Relaxed point defects in KS (Cmce)

Each is one defect in a periodic cell, named by the atoms that it adds and removes. Nearby atoms may have rearranged, and its site needn't be the most stable one. Unless it was free, the lattice is the bulk crystal's, which may come from another functional.

One K vacancy (K23S24, charge -1), loosely relaxed in r2SCAN+rVV10:
47
Lattice="0 8.5582 6.9697 0 -8.5582 6.9697 12.3775 4.2791 0" pbc="T T T"
S 12.345 5.031 0.693
K 2.072 -1.269 1.743
K 10.283 2.971 1.736
K 6.029 3.013 1.792
S 4.151 0.755 2.798
S 8.237 5.089 2.794
S 8.225 3.45 4.147
S 4.128 -0.853 4.176
S 12.237 7.811 4.275
K 1.995 1.365 4.964
K 2.053 -3.028 5.249
K 6.31 -2.945 5.187
K 6.187 1.254 5.236
K 10.333 1.288 5.202
K 2.071 5.522 5.194
K 6.16 5.558 5.229
K 10.282 5.575 5.226
K 10.208 9.881 5.253
S 4.264 -5.014 6.184
S 0.01 -0.805 6.207
S 8.313 -0.814 6.311
S 4.132 3.421 6.297
S 8.201 7.747 6.328
S 12.366 11.973 6.286
S 4.206 -3.385 7.535
S 0.043 0.814 7.575
S 4.112 5.074 7.632
S 8.289 0.821 7.659
S 8.202 9.376 7.688
K 10.37 7.283 8.647
K 2.067 -1.378 8.702
K 6.199 -1.266 8.72
K 10.464 -1.277 8.686
K 2.074 2.952 8.704
K 6.174 2.985 8.719
K 10.379 3.001 8.682
K 6.17 7.235 8.718
S 8.295 5.103 9.708
S 4.109 0.809 9.818
S 0.017 5.09 9.776
S 12.324 0.872 9.877
S 8.276 3.479 11.062
S 12.375 7.719 11.107
S 4.121 -0.809 11.187
K 6.201 1.312 12.197
K 10.349 5.545 12.161
K 2.135 1.365 12.458

One S vacancy (K24S23, charge -2), relaxed in r2SCAN+rVV10:
47
Lattice="0 8.5582 6.9697 0 -8.5582 6.9697 12.3775 4.2791 0" pbc="T T T"
K 1.909 -1.334 1.659
K 10.464 2.946 1.667
K 6.199 3.043 1.692
S 4.061 0.846 2.706
S 8.315 5.118 2.746
S 4.096 -0.791 4.061
S 8.274 3.473 4.092
S 12.37 7.645 4.135
K 6.178 -2.951 5.103
K 6.188 1.312 5.093
K 6.196 5.567 5.139
K 1.861 -3.171 5.179
K 10.526 1.108 5.177
K 2.083 1.295 5.219
K 10.288 5.575 5.242
K 1.939 5.595 5.305
K 10.42 9.879 5.301
S 4.247 -5.068 6.231
S 8.133 -0.806 6.208
S 4.15 3.464 6.243
S 0.004 -5.281 6.307
S 0.005 -0.726 6.327
S 8.218 7.753 6.265
S 4.18 -3.411 7.548
S 8.208 0.854 7.517
S 4.197 5.107 7.576
S 8.177 9.391 7.608
S 0.002 0.906 7.687
K 10.406 -1.201 8.546
K 1.972 -5.459 8.557
K 6.194 2.978 8.646
K 2.011 -1.339 8.716
K 6.211 -1.266 8.656
K 10.368 2.936 8.696
K 2.051 3.103 8.719
K 6.149 7.288 8.654
K 10.33 7.385 8.716
S 4.098 0.816 9.724
S 0.003 5.111 9.658
S 8.277 5.096 9.681
S 12.37 0.813 9.891
S 8.224 3.461 11.031
S 4.165 -0.829 11.061
K 6.19 1.306 12.122
K 10.429 5.517 12.211
K 1.975 1.231 12.266
S 12.372 3.423 13.24

One S vacancy (K24S23, charge -1, atomic moments summing to 0.6 μB), relaxed in r2SCAN+rVV10:
47
Lattice="0 8.5582 6.9697 0 -8.5582 6.9697 12.3775 4.2791 0" pbc="T T T"
K 6.211 3.019 1.706
K 1.938 -1.436 1.845
K 10.439 2.846 1.86
S 4.027 0.847 2.69
S 8.353 5.117 2.727
S 0.008 -3.623 3.024
S 12.368 7.709 3.999
S 4.104 -0.753 4.088
S 8.267 3.513 4.118
K 6.172 -2.981 5.113
K 6.17 1.334 5.12
K 2.065 1.375 5.172
K 6.2 5.58 5.176
K 10.309 5.653 5.193
K 2.05 -2.997 5.258
K 10.34 1.286 5.255
K 1.91 5.653 5.294
K 10.448 9.938 5.292
S 0.004 -5.207 5.716
S 4.229 -5.106 6.234
S 8.146 -0.812 6.192
S 0.006 -0.703 6.277
S 4.106 3.498 6.257
S 8.27 7.765 6.291
S 12.369 12.065 6.571
S 4.172 -3.476 7.588
S 8.203 0.806 7.561
S 0.007 0.919 7.646
S 4.145 5.12 7.616
S 8.234 9.397 7.638
K 10.498 -1.237 8.35
K 1.878 -5.51 8.364
K 2.066 -1.296 8.644
K 6.176 2.974 8.639
K 10.313 2.983 8.628
K 6.218 -1.308 8.657
K 6.151 7.304 8.657
K 2.09 3.028 8.782
K 10.299 7.311 8.785
S 4.123 0.797 9.744
S 8.249 5.084 9.703
S 12.371 0.875 9.75
S 4.159 -0.875 11.045
S 8.221 3.418 11.013
K 6.209 1.268 12.136
K 10.336 5.413 12.222
K 2.048 1.13 12.251

One interstitial S atom (K24S25, charge +2), loosely relaxed in r2SCAN+rVV10:
49
Lattice="0 8.5582 6.9697 0 -8.5582 6.9697 12.3775 4.2791 0" pbc="T T T"
S 0.055 0.731 0.779
K 6.215 2.786 1.481
K 10.352 2.874 1.627
K 2.216 -1.246 1.849
S 8.242 4.943 2.519
K 6.892 -0.716 3.042
S 4.191 0.868 3.066
S 8.17 3.286 3.849
S 12.318 7.701 4.137
K 5.798 5.252 4.311
S 4.12 -0.747 4.444
K 10.253 5.373 4.968
K 1.942 5.663 5.046
K 1.899 1.234 5.185
K 10.315 1.298 5.173
K 10.469 9.875 5.235
K 1.997 -3.041 5.304
K 6.137 -3.123 5.447
K 10.365 -3.031 5.387
K 5.975 1.574 5.562
S 8.167 -0.716 6.117
S 7.847 7.396 6.117
S 12.283 3.419 6.26
S 4.013 -5.143 6.36
S 0.114 7.678 6.384
S 4.233 4.115 6.724
S 8.198 9.048 7.283
S 7.134 5.858 7.395
S 12.236 5.092 7.542
S 8.237 0.83 7.57
S 5.058 5.778 7.656
S 4.091 -3.585 7.797
K 6.119 -1.239 8.493
K 1.979 -1.313 8.588
K 10.29 -1.308 8.599
K 1.908 2.88 8.706
K 10.264 2.954 8.748
K 2.031 -5.658 8.758
K 10.361 7.108 8.773
K 6.283 2.941 8.965
S 4.046 0.861 9.628
S 12.32 0.763 9.74
S 0.007 5.056 9.724
S 8.238 4.973 10.115
S 4.03 -0.826 10.902
S 12.351 7.706 11.081
S 8.27 3.334 11.455
K 5.926 1.241 12.151
K 2.01 1.277 12.17

One interstitial S atom (K24S25, charge -2), loosely relaxed in r2SCAN+rVV10:
49
Lattice="0 8.5582 6.9697 0 -8.5582 6.9697 12.3775 4.2791 0" pbc="T T T"
K 6.316 3.016 1.427
K 10.168 3.028 1.437
K 2.065 -1.26 1.699
S 4.158 0.847 2.714
S 8.231 5.139 2.818
S 8.228 3.322 3.879
S 4.128 -0.775 4.074
S 12.35 7.784 4.136
K 2.029 -2.942 5.113
K 2.027 1.309 5.094
K 2.056 5.613 5.135
K 6.195 1.361 5.173
K 10.254 1.356 5.155
K 6.106 -2.867 5.282
K 10.384 -2.863 5.288
K 6.387 5.491 5.392
K 10.079 5.488 5.389
S 8.241 8.036 5.855
S 3.988 -5.018 6.245
S 0.047 -0.819 6.206
S 4.03 3.475 6.21
S 8.236 -0.809 6.294
S 0.121 0.81 7.547
S 0.06 -7.689 7.633
S 4.057 -3.411 7.619
S 8.232 0.867 7.587
S 3.966 5.096 7.568
S 8.244 9.16 7.652
S 8.235 4.901 7.791
K 1.994 3.002 8.63
K 6.135 3.023 8.623
K 10.325 3.012 8.62
K 6.271 7.069 8.633
K 10.211 7.066 8.632
K 2.078 -5.532 8.725
K 2.063 -1.272 8.683
K 6.229 -1.279 8.768
K 10.244 -1.284 8.765
S 4.096 0.847 9.72
S 12.371 0.833 9.72
S 12.321 9.413 9.674
S 8.244 4.113 10.754
S 12.349 7.791 11.036
S 4.119 -0.763 11.102
K 6.243 1.568 12.023
K 10.253 1.564 12.039
K 2.079 1.361 12.129
S 8.245 3.701 12.933
S 0.122 -0.732 13.217

One interstitial S atom (K24S25, charge -1, atomic moments summing to 0.6 μB), loosely relaxed in r2SCAN+rVV10:
49
Lattice="0 8.5582 6.9697 0 -8.5582 6.9697 12.3775 4.2791 0" pbc="T T T"
K 6.236 3.131 1.546
K 10.247 3.128 1.54
K 2.034 -1.192 1.574
S 4.077 0.941 2.669
S 8.247 5.168 2.94
S 4.075 -0.731 3.968
S 8.239 3.366 4.034
S 12.307 7.743 4.133
K 6.123 -2.919 4.965
K 2.05 -2.899 5.063
K 2.002 1.319 5.097
K 6.168 1.283 5.111
K 10.298 1.281 5.108
K 2.049 5.575 5.13
K 6.393 5.484 5.499
K 10.082 5.475 5.514
S 4.034 -5.007 6.152
S 8.231 -0.854 6.227
S 0.021 -0.819 6.224
S 4.075 3.47 6.198
S 8.242 7.969 6.173
S 12.374 -3.352 7.445
S 4.092 -3.36 7.472
S 8.235 0.838 7.503
S 0.102 0.794 7.59
S 4.006 5.087 7.567
S 8.243 9.314 7.784
K 6.072 7.335 8.492
K 10.406 7.329 8.498
K 2.024 -5.477 8.598
K 2.066 2.978 8.639
K 6.127 2.966 8.588
K 10.339 2.966 8.598
S 8.235 5.166 8.553
K 2.074 -1.302 8.699
K 6.235 -1.326 8.691
K 10.249 -1.315 8.684
S 0.015 5.192 9.636
S 4.159 0.78 9.741
S 12.329 0.814 9.745
S 8.229 3.529 10.909
S 0.017 3.542 10.967
S 4.174 -0.826 11.13
K 10.334 5.64 11.922
K 2.095 1.353 12.068
K 6.183 1.431 12.166
K 10.295 1.434 12.16
S 8.233 3.702 13.009
S 0.056 -0.72 13.086

K in place of one S atom (K25S23, charge +1), relaxed in r2SCAN+rVV10:
48
Lattice="0 8.5582 6.9697 0 -8.5582 6.9697 12.3775 4.2791 0" pbc="T T T"
K 6.354 2.96 1.634
K 2.058 -1.369 1.793
K 10.359 2.903 1.845
S 4.154 0.707 2.729
K 2.85 3.566 2.711
S 8.359 5.069 2.774
S 4.244 -0.91 4.114
S 8.247 3.439 4.147
S 12.34 7.673 4.086
K 6.17 1.287 5.091
K 6.206 5.556 5.143
K 2.138 -3.166 5.171
K 6.359 -3.046 5.172
K 2.08 1.113 5.18
K 10.297 1.128 5.164
K 10.345 5.435 5.227
K 1.785 5.807 5.379
K 10.584 10.092 5.473
S 3.993 3.504 5.985
S 8.34 7.796 6.059
S 0.025 -0.962 6.197
S 3.923 -5.313 6.644
S 12.355 12.392 6.662
S 8.724 -1.143 6.812
S 8.172 0.81 7.421
S 4.279 -3.41 7.478
S 0.02 0.684 7.538
S 4.059 5.027 7.46
S 8.302 9.302 7.548
K 11.925 -1.807 7.783
K 6.101 2.895 8.516
K 10.308 2.902 8.544
K 6.17 7.182 8.526
K 2.075 -1.362 8.606
K 6.151 -1.34 8.601
K 2.046 2.892 8.589
K 10.333 7.158 8.597
S 8.2 4.927 9.605
S 4.116 0.739 9.698
S 12.354 0.712 9.661
S 0.012 4.956 9.797
K 9.357 -0.481 9.937
S 8.21 3.261 10.927
S 4.114 -0.927 11.008
S 0.003 3.271 11.09
K 10.261 5.367 11.939
K 2.137 1.184 12.146
K 6.066 1.274 12.188

K in place of one S atom (K25S23, charge -1), relaxed in r2SCAN+rVV10:
48
Lattice="0 8.5582 6.9697 0 -8.5582 6.9697 12.3775 4.2791 0" pbc="T T T"
K 6.266 3.008 1.748
K 10.658 3.06 1.964
S 4.241 0.779 2.825
S 8.31 5.224 2.864
S 12.294 7.51 3.779
S 4.181 -0.867 4.163
S 8.305 3.548 4.165
S 12.302 -0.896 4.527
K 2.073 -3.136 5.011
K 10.236 1.204 4.968
K 6.213 -3.216 5.094
K 2.095 1.27 5.249
K 6.252 1.261 5.174
K 6.222 5.532 5.305
K 1.939 5.279 5.411
K 10.413 5.558 5.367
K 10.768 10.24 5.766
S 8.218 -0.992 6.105
S 4.169 -5.258 6.163
S 0.043 -0.977 6.199
S 4.233 3.356 6.365
S 8.358 7.788 6.36
S 0.084 -8.155 7.222
S 4.086 -3.658 7.535
S 8.315 0.585 7.513
K 11.157 -1.164 7.565
S 0.086 0.612 7.619
S 4.345 4.961 7.742
S 8.27 9.392 7.739
S 0.182 5.08 7.901
K 2.008 -5.926 8.441
K 6.095 -1.471 8.488
K 10.313 2.879 8.493
K 2.206 7.215 8.508
K 2.09 -1.516 8.642
K 6.211 2.736 8.705
K 6.348 7.179 8.816
K 10.59 7.342 8.837
K 2.017 2.999 8.91
S 4.173 0.608 9.741
S 8.285 4.804 9.739
S 12.248 0.872 9.877
K 9.273 -0.262 10.361
S 8.328 3.107 11.028
S 4.118 -1.054 11.058
K 1.958 1.174 11.987
K 10.4 5.358 12.021
K 6.086 1.087 12.302

K in place of one S atom (K25S23, charge -3, atomic moments summing to 1.3 μB), relaxed in r2SCAN+rVV10:
48
Lattice="0 8.5582 6.9697 0 -8.5582 6.9697 12.3775 4.2791 0" pbc="T T T"
K 10.011 2.673 1.447
K 6.291 3.05 1.844
S 8.545 5.29 2.251
S 4.065 0.741 2.787
S 0.014 -3.081 2.891
K 11.933 4.347 3.053
S 4.112 -0.911 4.134
S 8.402 3.182 4.207
S 12.376 7.069 4.193
S 12.351 -1.164 4.603
K 1.729 5.463 4.902
K 6.348 5.479 4.863
K 6.243 1.247 5.109
K 6.239 -2.996 5.374
K 2.245 1.306 5.414
K 10.053 5.588 5.392
K 10.526 1.263 5.455
K 10.218 -3.172 5.596
K 1.788 -3.073 5.55
S 4.225 3.514 6.011
S 8.128 7.771 6.126
S 8.252 -0.72 6.232
S 12.369 3.766 6.194
S 4.132 -5.075 6.417
S 0.01 7.758 6.641
S 4.205 5.043 7.451
S 8.188 0.877 7.616
S 4.211 -3.427 7.75
S 12.359 5.294 7.654
S 8.036 9.19 7.674
K 2.183 -0.999 8.465
K 10.235 3.238 8.501
K 2.249 7.068 8.539
K 6.243 3.034 8.591
K 6.295 -1.225 8.686
K 10.532 -0.914 8.677
K 6.1 7.141 8.671
K 1.905 -5.285 8.823
K 1.916 3.174 8.937
S 0.064 -2.862 9.14
K 10.408 7.418 9.051
S 4.183 0.958 9.807
S 8.201 5.178 9.926
S 4.181 -0.796 11.008
S 8.223 3.4 11.078
K 10.719 1.148 11.829
K 6.128 1.35 12.225
K 2.042 1.071 12.299

K in place of one S atom (K25S23, charge -2, atomic moments summing to 0.7 μB), relaxed in r2SCAN+rVV10:
48
Lattice="0 8.5582 6.9697 0 -8.5582 6.9697 12.3775 4.2791 0" pbc="T T T"
K 10.055 2.724 1.296
K 6.132 3.01 1.815
S 8.467 5.079 2.666
S 4.051 0.764 2.789
S 12.354 1.237 2.799
K 12.013 4.334 3.087
S 8.398 3.446 4.018
S 4.116 -0.883 4.133
S 12.348 7.054 4.254
S 12.372 -1.106 4.486
K 1.727 5.477 4.948
K 6.303 1.223 5.045
K 6.25 5.582 5.036
K 6.183 -2.997 5.26
K 10.524 1.239 5.372
K 1.806 -3.054 5.477
K 2.229 1.275 5.463
K 10.099 5.633 5.566
S 4.273 3.452 6.007
S 12.338 3.708 6.222
S 8.158 7.828 6.222
S 8.281 -0.828 6.285
S 4.115 -5.05 6.39
S 0.026 7.898 6.647
S 4.189 4.995 7.434
S 8.213 0.859 7.565
S 4.233 -3.391 7.702
S 12.362 5.22 7.701
S 7.977 9.249 7.763
K 2.179 -1.047 8.503
K 2.273 7.085 8.488
K 6.211 2.987 8.62
K 10.253 3.178 8.554
K 6.286 -1.237 8.726
K 10.573 -0.979 8.709
K 6.061 7.13 8.662
K 1.959 -5.279 8.906
K 1.904 3.16 8.891
K 10.407 7.428 8.948
S 0.063 -2.917 9.187
S 4.198 0.921 9.809
S 8.182 5.142 9.844
S 4.179 -0.802 11.05
S 8.209 3.415 11.077
K 10.736 1.152 11.837
K 6.128 1.363 12.235
K 2.072 1.153 12.286
K 10.326 5.398 12.275

S in place of one K atom (K23S25, charge +1), relaxed in r2SCAN+rVV10:
48
Lattice="0 8.5582 6.9697 0 -8.5582 6.9697 12.3775 4.2791 0" pbc="T T T"
S 1.96 2.016 1.32
K 2.273 -1.238 1.84
K 10.212 3.037 1.827
K 6.101 2.937 2.048
S 8.234 5.1 2.899
S 4.334 0.661 3.092
S 8.266 3.496 4.288
S 4.185 -0.968 4.42
S 12.326 7.872 4.416
K 1.918 -3.036 5.114
K 2.06 1.37 5.109
K 6.358 -2.986 5.205
K 10.337 1.273 5.234
K 2.142 5.617 5.22
K 6.217 5.661 5.264
K 6.248 1.234 5.411
K 10.304 5.604 5.361
K 10.352 10.038 5.359
S 0.027 -0.803 6.248
S 4.191 3.524 6.234
S 8.224 7.896 6.22
S 8.375 -0.894 6.43
S 3.528 -5.964 7.024
S 4.017 -3.97 7.231
S 0.181 -6.827 7.262
S 4.168 5.128 7.622
S 8.168 9.508 7.594
S 0.075 0.741 7.7
S 8.3 0.782 7.711
K 2.024 3.057 8.443
K 2.159 -1.535 8.514
K 10.32 7.347 8.508
K 6.242 3.005 8.608
K 6.209 -1.36 8.67
K 10.368 2.947 8.689
K 6.258 7.268 8.703
K 10.269 -1.145 9.061
S 4.17 0.785 9.549
S 12.369 9.501 9.56
S 8.28 5.089 9.676
S 0.002 -3.371 9.999
S 12.345 7.824 10.845
S 4.123 -0.804 10.958
S 8.273 3.474 11.051
K 1.796 1.13 11.484
K 10.264 5.723 11.956
K 6.109 1.32 12.109
S 0.036 -0.263 13.639

S in place of one K atom (K23S25, charge -1), relaxed in r2SCAN+rVV10:
48
Lattice="0 8.5582 6.9697 0 -8.5582 6.9697 12.3775 4.2791 0" pbc="T T T"
S 12.281 4.979 0.744
K 6.157 2.857 1.713
K 10.281 2.875 1.728
S 4.167 0.673 2.735
S 8.247 4.985 2.751
S 4.121 -0.987 4.057
S 8.207 3.37 4.128
S 12.18 7.802 4.26
K 1.94 1.316 4.801
K 6.335 -2.917 5.126
K 6.013 5.422 5.061
K 2.062 5.459 5.088
K 1.971 -3.033 5.184
K 6.124 1.165 5.198
K 10.274 1.206 5.222
K 10.255 5.504 5.175
K 10.203 9.865 5.227
S 4.241 -4.931 6.199
S 12.371 3.414 6.189
S 8.177 7.66 6.217
S 4.058 3.273 6.294
S 12.322 11.969 6.276
S 8.226 -0.869 6.398
S 4.191 -3.247 7.456
S 0.014 0.784 7.508
S 4.054 4.956 7.575
S 8.207 9.243 7.63
S 8.21 0.799 7.693
K 6.089 7.14 8.529
K 10.325 2.972 8.626
K 2.062 7.211 8.597
K 10.357 7.214 8.576
K 10.382 -1.329 8.716
K 2.02 2.868 8.698
K 6.103 2.939 8.718
K 1.956 -1.309 8.885
K 6.178 -1.277 8.978
S 3.964 -3.74 9.428
S 8.262 5.088 9.656
S 12.348 9.307 9.756
S 12.196 0.85 9.854
S 4.049 0.819 10.007
S 8.249 3.463 11.011
S 12.323 7.656 11.083
S 4.065 -0.628 11.558
K 6.247 1.362 12.216
K 10.308 5.516 12.197
K 2.04 1.458 12.599

S in place of one K atom (K23S25, charge -2, atomic moments summing to 0.6 μB), loosely relaxed in r2SCAN+rVV10:
48
Lattice="0 8.5582 6.9697 0 -8.5582 6.9697 12.3775 4.2791 0" pbc="T T T"
S 12.263 4.982 0.75
K 6.071 2.923 1.491
K 2.05 -1.317 1.674
K 10.273 2.861 1.695
S 4.141 0.78 2.722
S 8.259 4.989 2.707
S 4.13 -0.881 4.047
S 8.2 3.348 4.042
S 12.258 -0.847 4.198
S 12.153 7.762 4.221
K 1.982 1.38 4.892
K 6.013 5.345 5.089
K 2.055 5.397 5.101
K 2.038 -3.01 5.2
K 6.312 -2.883 5.18
K 6.099 1.258 5.225
K 10.246 5.485 5.165
K 10.209 9.848 5.238
K 10.27 1.284 5.26
S 0 -0.811 6.199
S 8.224 7.61 6.269
S 12.307 11.961 6.294
S 8.22 -0.768 6.384
S 4.048 3.241 6.493
S 4.165 -3.375 7.485
S 0.047 0.83 7.539
S 4.029 5.039 7.592
S 8.206 9.246 7.62
S 8.168 0.868 7.732
K 10.327 3.013 8.649
K 6.082 7.18 8.573
K 10.38 7.23 8.611
K 1.964 -1.451 8.741
K 10.338 -1.306 8.684
K 6.158 -1.368 8.833
K 2.192 2.898 9.065
K 5.886 3.03 9.115
S 4.014 -3.67 9.539
S 8.267 5.105 9.699
S 12.17 0.835 9.849
S 12.343 9.327 9.8
S 4.026 0.508 9.954
S 8.352 3.5 11.075
S 4.068 -0.751 11.647
K 6.31 1.223 12.068
S 4.278 3.495 12.054
K 10.313 5.563 12.237
K 2.128 1.428 12.651
